Relaxed structures from a DFT study of these cases:
- bulk polar (Pca21) Hf0.5Zr0.5O2; ordered alloy, stress-free
- bulk bcc Mo; stress-free
- a shorted capacitor of polar (Pca21) Hf0.5Zr0.5O2 (001) between Mo(110) electrodes; 8 cation planes thick, ordered alloy, bcc Mo strained to fit the film, abrupt single-domain model

They can include metastable forms, forms that only their symmetry keeps from distorting, and reference structures, such as a clean host or a free molecule. Many lattices were held, and may come from another functional. Learned potentials proposed many of the starting structures, and made any amorphous part.

A periodic stack of film and electrode (24 Hf, 55 Mo, 96 O and 24 Zr atoms), relaxed in r2SCAN+rVV10 with its third lattice vector free:
199
Lattice="5.2453 0 0 0.0046 15.1053 0 1.4707 2.644 31.6799" pbc="T T T"
Zr 2.609 2.57 0.008
Hf 5.126 5.042 0.07
O 0.804 1.616 0.575
O 3.42 6.004 0.716
O 3.42 11.058 0.655
O 3.482 0.975 0.772
O 0.804 6.682 0.77
O 0.782 11.631 0.755
O 1.454 3.997 1.097
O 4.063 8.62 1.133
O 1.41 9.075 1.05
O 4.09 3.603 1.233
O 4.031 13.63 1.181
O 1.388 14.129 1.177
Hf 0.208 2.573 2.435
Zr 2.795 10.055 2.411
Zr 2.803 4.986 2.489
Hf 0.179 7.687 2.469
Hf 0.189 12.704 2.465
Zr 2.829 15.014 2.493
O 1.968 1.642 3.137
O 4.598 0.932 3.217
O 4.569 5.993 3.193
O 1.931 6.682 3.194
O 4.556 11.028 3.193
O 1.945 11.725 3.19
O 3.87 3.612 3.727
O 1.215 3.979 3.678
O 3.853 8.668 3.691
O 1.224 9.056 3.676
O 3.894 13.669 3.739
O 1.246 14.067 3.735
Zr 2.487 2.611 4.989
Hf 5.102 4.958 4.984
Zr 2.482 7.659 4.988
Hf 5.093 10.008 4.978
Zr 2.482 12.687 5.016
Hf 5.112 15.027 5.016
O 3.336 0.896 5.676
O 0.716 1.626 5.698
O 3.346 5.943 5.674
O 0.714 6.661 5.701
O 3.352 10.982 5.703
O 0.718 11.688 5.725
O 1.414 3.994 6.231
O 4.06 8.632 6.244
O 1.412 9.032 6.236
O 4.057 3.592 6.251
O 4.057 13.659 6.271
O 1.415 14.058 6.27
Hf 5.443 2.631 7.516
Zr 2.816 4.973 7.518
Hf 5.441 7.662 7.51
Zr 2.813 10.004 7.525
Hf 5.443 12.701 7.535
Zr 2.821 15.047 7.539
O 4.599 0.919 8.206
O 1.966 1.67 8.184
O 4.584 5.965 8.214
O 1.96 6.698 8.19
O 1.951 11.711 8.238
O 4.575 11.01 8.257
O 3.889 3.598 8.779
O 1.243 4.009 8.774
O 3.884 8.637 8.786
O 1.242 9.034 8.781
O 3.893 13.667 8.794
O 1.249 14.065 8.796
Hf 5.091 4.962 10.042
Hf 5.109 9.99 10.044
Zr 2.469 2.629 10.051
Zr 2.476 7.642 10.051
Zr 2.496 12.694 10.071
Hf 5.105 15.037 10.052
O 0.688 1.658 10.704
O 3.321 5.923 10.702
O 0.685 6.688 10.717
O 3.316 15.984 10.673
O 3.379 10.988 10.792
O 0.732 11.669 10.804
O 4.033 3.59 11.31
O 1.388 4.017 11.308
O 4.061 8.636 11.325
O 1.414 9.031 11.327
O 4.063 13.655 11.321
O 1.413 14.062 11.312
Hf 5.443 2.65 12.567
Zr 2.818 4.96 12.589
Hf 5.443 7.649 12.572
Zr 2.825 9.984 12.583
Hf 5.466 12.704 12.583
Zr 2.824 15.083 12.569
O 1.994 1.725 13.148
O 4.607 5.93 13.203
O 1.985 6.738 13.171
O 4.649 15.984 13.151
O 1.979 11.713 13.263
O 4.522 11.083 13.517
O 3.901 3.565 13.844
O 3.949 13.679 13.831
O 1.301 14.058 13.823
O 1.249 4.035 13.85
O 3.908 8.638 13.863
O 1.264 9.051 13.884
Hf 5.092 15.079 15.047
Zr 2.419 2.661 15.115
Hf 5.043 4.951 15.107
Zr 2.431 7.568 15.105
Hf 5.111 9.912 15.149
Zr 2.601 12.698 15.064
O 3.253 15.963 15.523
O 5.875 1.705 15.589
O 3.217 5.82 15.589
O 5.854 6.711 15.69
O 1.083 11.488 15.793
O 1.395 13.971 16.247
O 3.942 3.542 16.409
O 1.235 4.061 16.422
O 3.927 8.617 16.366
O 3.856 11.234 16.362
O 4.036 13.755 16.428
O 1.345 8.952 16.51
Hf 5.476 12.582 17.35
Zr 2.73 15.155 17.531
Hf 5.378 2.622 17.597
Zr 2.772 4.782 17.699
Hf 5.322 7.659 17.658
Zr 2.794 9.905 17.674
O 2.044 1.935 17.855
O 4.625 15.901 17.945
O 4.096 6.182 18.078
O 1.457 6.313 18.436
O 1.681 11.451 18.411
O 1.183 14.007 18.668
Mo 2.035 2.259 20.006
Mo 5.952 10.307 20.048
Mo 3.053 11.792 20.139
Mo 4.754 15.942 20.05
Mo 4.357 3.543 20.182
Mo 1.442 4.92 20.162
Mo 4.02 6.28 20.201
Mo 1.326 7.669 20.151
Mo 3.699 8.999 20.169
Mo 5.28 13.132 20.281
Mo 2.444 14.53 20.299
Mo 5.863 2.843 22.271
Mo 2.983 4.228 22.312
Mo 5.406 5.606 22.308
Mo 2.548 6.971 22.317
Mo 4.958 8.341 22.316
Mo 2.075 9.736 22.287
Mo 4.472 11.077 22.293
Mo 1.575 12.427 22.301
Mo 3.949 13.84 22.314
Mo 1.064 15.245 22.281
Mo 3.455 16.607 22.276
Mo 2.036 2.166 24.45
Mo 4.425 3.54 24.489
Mo 1.567 4.894 24.506
Mo 3.97 6.286 24.52
Mo 6.359 7.671 24.486
Mo 3.498 9.051 24.486
Mo 5.874 10.402 24.478
Mo 3.016 11.768 24.471
Mo 5.4 13.147 24.478
Mo 2.515 14.52 24.478
Mo 4.893 15.896 24.463
Mo 2.531 7.044 26.613
Mo 6.377 15.181 26.624
Mo 3.514 16.542 26.631
Mo 5.858 2.837 26.671
Mo 3.023 4.167 26.655
Mo 5.321 5.58 26.704
Mo 4.867 8.377 26.691
Mo 2.045 9.759 26.698
Mo 4.448 11.125 26.668
Mo 1.57 12.458 26.697
Mo 3.938 13.785 26.669
O 2.1 6.267 28.45
Mo 4.915 15.746 28.699
Mo 2.13 17.206 28.702
Mo 3.417 9.139 28.778
Mo 5.416 13.218 28.807
Mo 4.037 6.12 28.89
Mo 6.163 7.955 28.894
Mo 5.829 10.459 28.919
Mo 2.436 14.481 28.895
Mo 4.545 3.379 28.965
Mo 1.468 4.428 29.046
Mo 3.032 11.77 28.96
O 2.716 7.866 30.202
O 4.896 11.842 30.333
O 5.401 6.558 30.367
O 2.19 16.059 30.441
O 4.777 16.927 30.457
Zr 3.967 10.275 31.612
Hf 6.55 12.688 31.619
Zr 3.899 15.364 31.608
Hf 6.539 17.644 31.578
